Relaxed structures: Fm-3m Ag(100) on F-43m GaN(100)

5 cells of Ag(100) on 4 of GaN(100), with [031] along [01-1]; the film is strained by −1.5% and −1.5% in the plane and +2.1% along its normal. The learned potential PET-MAD placed the film on the substrate, for up to three pairs of terminations. DFT then relaxed up to 6 Å on each side of the interface, with the rest of the substrate held and the rest of the film rigid, and the same atoms of each slab alone.

The interface (Ag30Ga36N36), relaxed in r2SCAN+rVV10:
102
Lattice="0 6.359 0 -6.359 0 0 0 0 46.08" pbc="T T F"
N -0.064 1.591 6.988
N -3.243 4.771 6.988
Ga -6.354 0.264 8.199
Ga -6.354 2.916 8.205
Ga -3.174 3.443 8.199
Ga -3.174 6.096 8.205
N -4.769 0.005 9.306
N -4.768 3.177 9.307
N -1.59 3.185 9.306
N -1.588 6.356 9.307
Ga -4.752 1.591 10.445
Ga -1.607 1.59 10.44
Ga -4.786 4.77 10.44
Ga -1.572 4.77 10.445
N -0.001 1.59 11.547
N -3.18 4.77 11.547
N -3.179 1.59 11.561
N -6.358 4.77 11.561
Ga -3.179 0 12.681
Ga 0 0 12.681
Ga -3.179 3.179 12.681
Ga 0 3.179 12.681
N -4.769 0 13.806
N -1.59 0 13.806
N -4.769 3.179 13.806
N -1.59 3.179 13.806
Ga -4.769 1.59 14.93
Ga -1.59 1.59 14.93
Ga -4.769 4.769 14.93
Ga -1.59 4.769 14.93
N -3.179 1.59 16.054
N 0 1.59 16.054
N -3.179 4.769 16.054
N 0 4.769 16.054
Ga -3.179 0 17.178
Ga 0 0 17.178
Ga -3.179 3.179 17.178
Ga 0 3.179 17.178
N -4.769 0 18.302
N -1.59 0 18.302
N -4.769 3.179 18.302
N -1.59 3.179 18.302
Ga -4.769 1.59 19.426
Ga -1.59 1.59 19.426
Ga -4.769 4.769 19.426
Ga -1.59 4.769 19.426
N -3.179 1.59 20.55
N 0 1.59 20.55
N -3.179 4.769 20.55
N 0 4.769 20.55
Ga -6.355 0.001 21.666
Ga -6.354 3.18 21.672
Ga -3.184 3.179 21.672
Ga -3.183 6.358 21.666
N -4.769 0 22.785
N -1.59 0 22.784
N -4.769 3.179 22.799
N -1.59 3.179 22.785
Ga -4.765 1.578 23.919
Ga -1.59 1.585 23.899
Ga -4.773 4.781 23.918
Ga -1.59 4.773 23.898
N -6.355 1.535 25.023
N -3.178 1.622 25.031
N -0.002 4.736 25.029
N -3.183 4.824 25.021
Ga -0.116 3.12 26.087
Ga -3.066 3.24 26.088
Ga -3.122 0.053 26.229
Ga -0.055 6.304 26.228
N -1.59 3.186 27.212
N -4.768 6.351 27.183
Ag -1.588 6.343 28.419
Ag -5.381 1.384 28.732
Ag -4.156 4.943 28.721
Ag -2.871 2.473 28.841
Ag -0.303 3.854 28.849
Ag -3.482 0.585 30.799
Ag -0.953 1.858 30.82
Ag -4.766 3.165 30.846
Ag -2.225 4.471 30.818
Ag -6.052 5.744 30.801
Ag -5.401 1.256 32.908
Ag -2.858 2.527 32.9
Ag -0.317 3.802 32.9
Ag -4.133 5.074 32.908
Ag -1.588 6.344 32.917
Ag -3.495 0.621 34.981
Ag -0.952 1.893 34.981
Ag -4.767 3.164 34.981
Ag -2.223 4.436 34.981
Ag -6.039 5.708 34.981
Ag -5.407 1.255 37.072
Ag -2.863 2.526 37.072
Ag -0.319 3.798 37.072
Ag -4.135 5.07 37.072
Ag -1.591 6.342 37.072
Ag -3.5 0.619 39.124
Ag -0.956 1.891 39.124
Ag -4.772 3.163 39.124
Ag -2.228 4.435 39.124
Ag -6.044 5.707 39.124

The strained slab of Fm-3m Ag(100) alone (Ag30), relaxed in r2SCAN+rVV10:
30
Lattice="0 6.359 0 -6.359 0 0 0 0 24" pbc="T T F"
Ag -5.404 1.255 6.815
Ag -2.86 2.527 6.815
Ag -0.317 3.798 6.815
Ag -4.132 5.07 6.815
Ag -1.588 6.342 6.815
Ag -3.495 0.618 8.868
Ag -0.951 1.89 8.868
Ag -4.767 3.162 8.868
Ag -2.223 4.434 8.868
Ag -6.038 5.706 8.868
Ag -5.401 1.254 10.959
Ag -2.857 2.526 10.959
Ag -0.313 3.798 10.959
Ag -4.129 5.07 10.959
Ag -1.585 6.342 10.959
Ag -3.491 0.619 13.041
Ag -0.948 1.891 13.041
Ag -4.763 3.163 13.041
Ag -2.22 4.435 13.041
Ag -6.035 5.707 13.041
Ag -5.403 1.253 15.133
Ag -2.859 2.525 15.133
Ag -0.316 3.796 15.133
Ag -4.131 5.068 15.133
Ag -1.587 6.34 15.133
Ag -3.496 0.618 17.185
Ag -0.953 1.89 17.185
Ag -4.768 3.161 17.185
Ag -2.225 4.433 17.185
Ag -6.04 5.705 17.185

The interface (Ag30Ga36N36), relaxed in r2SCAN+rVV10:
102
Lattice="0 6.359 0 -6.359 0 0 0 0 44.8" pbc="T T F"
Ga -4.768 1.589 6.535
Ga -1.588 4.769 6.535
N -3.102 1.591 7.103
N -0.079 1.592 7.097
N -6.281 4.771 7.103
N -3.258 4.771 7.097
Ga -3.178 0.001 8.229
Ga -0.001 0.003 8.229
Ga -6.358 3.18 8.229
Ga -3.18 3.183 8.229
N -1.59 0.005 9.359
N -4.769 3.185 9.359
N -1.59 3.177 9.358
N -4.769 6.357 9.358
Ga -4.769 1.591 10.479
Ga -1.589 1.591 10.48
Ga -4.769 4.77 10.48
Ga -1.589 4.771 10.479
N -3.179 1.59 11.598
N 0 1.59 11.598
N -3.179 4.769 11.598
N 0 4.769 11.598
Ga -3.179 0 12.723
Ga 0 0 12.723
Ga -3.179 3.179 12.723
Ga 0 3.179 12.723
N -4.769 0 13.847
N -1.59 0 13.847
N -4.769 3.179 13.847
N -1.59 3.179 13.847
Ga -4.769 1.59 14.971
Ga -1.59 1.59 14.971
Ga -4.769 4.769 14.971
Ga -1.59 4.769 14.971
N -3.179 1.59 16.095
N 0 1.59 16.095
N -3.179 4.769 16.095
N 0 4.769 16.095
Ga -3.179 0 17.219
Ga 0 0 17.219
Ga -3.179 3.179 17.219
Ga 0 3.179 17.219
N -4.769 0 18.343
N -1.59 0 18.343
N -4.769 3.179 18.343
N -1.59 3.179 18.343
Ga -4.769 1.59 19.467
Ga -1.59 1.59 19.467
Ga -4.769 4.769 19.467
Ga -1.59 4.769 19.467
N -3.179 1.589 20.587
N 0.001 1.59 20.587
N -3.18 4.77 20.587
N -0.001 4.768 20.587
Ga -3.179 0 21.707
Ga 0 0 21.707
Ga -3.179 3.179 21.702
Ga 0 3.179 21.704
N -1.586 0.003 22.824
N -4.768 3.178 22.822
N -1.591 3.179 22.823
N -4.773 6.356 22.822
Ga -4.763 1.591 23.947
Ga -1.595 4.766 23.948
Ga -1.615 1.596 23.955
Ga -4.744 4.763 23.951
N -3.199 1.631 25.07
N -0.011 1.571 25.052
N -3.162 4.722 25.065
N -6.346 4.79 25.052
Ga -6.351 3.18 25.93
Ga -3.181 6.354 25.858
Ag -6.356 0.004 26.739
Ag -3.917 1.365 27.896
Ag -2.428 5.024 27.912
Ag -1.239 2.399 28.003
Ag -5.107 3.986 27.999
Ag -1.898 0.595 29.948
Ag -4.444 5.792 29.944
Ag -5.718 1.906 29.979
Ag -3.172 3.191 29.983
Ag -0.622 4.479 29.983
Ag -6.349 0.013 32.043
Ag -1.263 2.545 32.047
Ag -5.076 3.841 32.047
Ag -3.806 1.289 32.065
Ag -2.535 5.096 32.064
Ag -1.898 0.649 34.133
Ag -5.714 1.921 34.133
Ag -3.17 3.193 34.133
Ag -0.626 4.464 34.133
Ag -4.442 5.736 34.133
Ag -6.353 0.011 36.224
Ag -3.81 1.283 36.224
Ag -1.266 2.554 36.224
Ag -5.081 3.826 36.224
Ag -2.538 5.098 36.224
Ag -1.903 0.647 38.276
Ag -5.719 1.919 38.276
Ag -3.175 3.191 38.276
Ag -0.631 4.463 38.276
Ag -4.447 5.735 38.276
